Relaxed structures: P-3m1 Er2O2Se(0001) on I41/a CaWO4(112)

4 cells of Er2O2Se(0001) on 1 of CaWO4(112), with [1-100] along [11-1]; the film is strained by +3.2% and −2.0% in the plane and −0.3% along its normal. The learned potential PET-MAD placed the film on the substrate, for up to three pairs of terminations. DFT then relaxed up to 6 Å on each side of the interface, with the rest of the substrate held and the rest of the film rigid, and the same atoms of each slab alone.

The interface (12 Ca, 24 Er, 72 O, 12 Se and 12 W atoms), relaxed in r2SCAN+rVV10:
132
Lattice="6.732 0 0 0 7.3846 0 0 0 51.84" pbc="T T F"
O 0.196 5.688 6.742
O 3.907 5.942 7.665
O 1.712 0.399 7.874
O 4.315 1.527 8.051
W 3.347 0.044 8.447
W 0.002 5.483 8.429
Ca 6.627 1.698 8.616
Ca 3.489 3.776 8.574
O 5.79 3.942 8.621
O 1.61 5.08 9.139
O 6.029 6.965 9.234
O 2.004 2.258 9.809
O 3.331 7.13 10.235
O 5.972 2.203 10.788
O 3.791 4.058 10.877
O 6.373 5.136 11.312
Ca 2.003 5.554 11.534
W 2.013 1.849 11.551
W 5.383 3.684 11.597
Ca 5.35 7.351 11.551
O 1.012 0.387 11.796
O 3.624 1.552 12.268
O 1.362 3.298 12.371
O 4.035 5.851 12.909
O 5.352 3.38 13.351
O 1.303 5.915 13.876
O 5.765 0.312 13.981
O 1.646 1.469 14.398
W 0.657 0 14.674
Ca 4.023 1.846 14.674
Ca 0.657 3.692 14.674
W 4.023 5.538 14.674
O 3.034 4.069 14.949
O 5.646 5.226 15.366
O 3.376 7.008 15.471
O 6.06 2.158 15.996
O 0.645 7.072 16.439
O 3.328 2.223 16.964
O 1.058 4.004 17.069
O 3.671 5.162 17.486
Ca 2.682 0 17.761
W 6.048 1.846 17.761
W 2.682 3.692 17.761
Ca 6.048 5.538 17.761
O 5.059 0.377 18.036
O 0.939 1.534 18.453
O 5.401 3.315 18.558
O 1.353 5.851 19.084
O 2.67 3.38 19.526
O 5.342 5.921 20.041
O 3.087 0.383 20.165
O 5.658 1.502 20.637
W 4.693 0.006 20.845
Ca 4.682 3.706 20.791
W 1.295 5.546 20.848
Ca 1.301 1.864 20.874
O 0.357 4.044 21.049
O 2.929 5.252 21.499
O 0.654 7.036 21.642
O 3.05 2.067 22.476
O 4.626 7.091 22.594
O 5.096 3.886 22.997
O 0.943 5.167 23.557
O 0.553 2.374 23.728
Ca 3.343 5.565 23.895
Ca 6.582 0.023 23.953
W 6.479 3.97 24.108
W 3.094 1.884 24.239
O 2.208 0.297 24.579
O 4.837 1.618 24.641
O 2.69 3.562 24.794
O 5.431 5.513 24.854
O 6.588 3.618 26.086
O 6.538 0.092 26.375
O 3.117 5.645 26.429
O 3.108 1.826 26.515
Er 1.968 0.028 26.93
Er 5.353 1.822 26.88
Er 2.115 3.758 26.941
Er 5.333 5.648 26.932
Se 4.284 3.733 28.849
Se 4.25 0.06 28.9
Se 0.857 1.919 28.871
Se 0.86 5.561 28.859
Er 6.487 0.053 30.815
Er 3.12 1.895 30.817
Er 6.493 3.739 30.822
Er 3.127 5.589 30.818
O 1.977 0.049 31.37
O 5.343 1.895 31.37
O 1.977 3.742 31.37
O 5.343 5.588 31.37
O 6.524 0.05 33.05
O 3.158 1.897 33.05
O 6.524 3.743 33.05
O 3.158 5.589 33.05
Er 2.003 0.05 33.603
Er 5.369 1.896 33.603
Er 2.003 3.743 33.603
Er 5.369 5.589 33.603
Se 4.25 0.049 35.556
Se 0.884 1.895 35.556
Se 4.25 3.741 35.556
Se 0.884 5.587 35.556
Er 6.497 0.049 37.51
Er 3.131 1.895 37.51
Er 6.497 3.741 37.51
Er 3.131 5.587 37.51
O 1.977 0.049 38.063
O 5.343 1.895 38.063
O 1.977 3.742 38.063
O 5.343 5.588 38.063
O 6.524 0.05 39.742
O 3.158 1.897 39.742
O 6.524 3.743 39.742
O 3.158 5.589 39.742
Er 2.007 0.049 40.328
Er 5.373 1.895 40.328
Er 2.007 3.741 40.328
Er 5.373 5.587 40.328
Se 4.251 0.049 42.327
Se 0.885 1.895 42.327
Se 4.251 3.741 42.327
Se 0.885 5.587 42.327
Er 6.506 0.047 44.328
Er 3.14 1.893 44.328
Er 6.506 3.739 44.328
Er 3.14 5.585 44.328
O 2 0.048 44.904
O 5.366 1.894 44.904
O 2 3.74 44.904
O 5.366 5.586 44.904

The strained slab of P-3m1 Er2O2Se(0001) alone (24 Er, 24 O and 12 Se atoms), relaxed in r2SCAN+rVV10:
60
Lattice="6.732 0 0 0 7.3846 0 0 0 32" pbc="T T F"
O 6.467 0.059 6.794
O 3.101 1.905 6.794
O 6.467 3.751 6.794
O 3.101 5.598 6.794
Er 1.978 0.059 7.357
Er 5.344 1.905 7.357
Er 1.978 3.751 7.357
Er 5.344 5.598 7.357
Se 4.215 0.059 9.308
Se 0.849 1.905 9.308
Se 4.215 3.752 9.308
Se 0.849 5.598 9.308
Er 6.461 0.06 11.265
Er 3.095 1.906 11.265
Er 6.461 3.752 11.265
Er 3.095 5.598 11.265
O 1.948 0.059 11.817
O 5.314 1.906 11.817
O 1.948 3.752 11.817
O 5.314 5.598 11.817
O 6.495 0.061 13.497
O 3.128 1.907 13.497
O 6.495 3.753 13.497
O 3.128 5.599 13.497
Er 1.974 0.06 14.049
Er 5.34 1.907 14.049
Er 1.974 3.753 14.049
Er 5.34 5.599 14.049
Se 4.221 0.059 16.002
Se 0.855 1.905 16.002
Se 4.221 3.751 16.002
Se 0.855 5.597 16.002
Er 6.468 0.059 17.957
Er 3.102 1.905 17.957
Er 6.468 3.751 17.957
Er 3.102 5.598 17.957
O 1.948 0.059 18.509
O 5.314 1.906 18.509
O 1.948 3.752 18.509
O 5.314 5.598 18.509
O 6.495 0.061 20.189
O 3.128 1.907 20.189
O 6.495 3.753 20.189
O 3.128 5.599 20.189
Er 1.978 0.059 20.775
Er 5.344 1.905 20.775
Er 1.978 3.751 20.775
Er 5.344 5.597 20.775
Se 4.222 0.059 22.774
Se 0.856 1.905 22.774
Se 4.222 3.751 22.774
Se 0.856 5.598 22.774
Er 6.477 0.057 24.775
Er 3.111 1.903 24.775
Er 6.477 3.749 24.775
Er 3.111 5.595 24.775
O 1.971 0.058 25.351
O 5.337 1.904 25.351
O 1.971 3.75 25.351
O 5.337 5.596 25.351
